Relaxed point defects in HfFeCo (Imma)

Each is one defect in a periodic cell, named by the atoms that it adds and removes. Nearby atoms may have rearranged, and its site needn't be the most stable one. Unless it was free, the lattice is the bulk crystal's, which may come from another functional.

One interstitial H atom (Co12Fe12HHf12, net moment 34.9 μB), relaxed in r2SCAN with the lattice free:
37
Lattice="2.5333 7.3108 3.4318 -0.011 14.6221 0.0063 -0.0106 14.6286 13.7214" pbc="T T T"
Hf 0.011 1.219 0.874
Hf -0.001 6.09 0.865
Hf 0.021 10.999 0.851
Fe 0.004 4.865 3.423
Fe 0.017 7.293 3.438
Fe 0.001 12.187 3.443
Fe 0.045 9.729 3.473
Co 1.269 10.972 5.146
Co 1.264 15.734 5.125
Co 1.261 20.708 5.153
H 1.514 17.267 5.596
Hf -0.001 8.525 5.979
Hf 0.004 13.403 5.986
Fe 2.504 24.357 6.849
Fe 2.52 21.926 6.855
Hf -0.006 20.727 7.748
Co 1.263 13.396 8.573
Co 1.259 18.274 8.578
Co 1.256 23.158 8.58
Hf 2.452 25.638 9.431
Fe -0.004 14.623 10.282
Fe -0.011 17.06 10.288
Fe -0.007 19.502 10.285
Fe -0.008 21.938 10.293
Hf 2.513 18.272 11.158
Hf 2.521 23.149 11.169
Co 1.265 15.844 12.001
Co 1.26 20.719 12.003
Co 1.253 25.598 12.005
Hf -0.004 18.282 12.841
Hf -0.007 23.16 12.845
Hf -0.015 28.052 12.837
Fe 2.517 19.503 13.724
Fe 2.515 31.686 13.725
Co 1.271 23.142 15.435
Co 1.255 28.025 15.433
Co 1.252 32.901 15.448
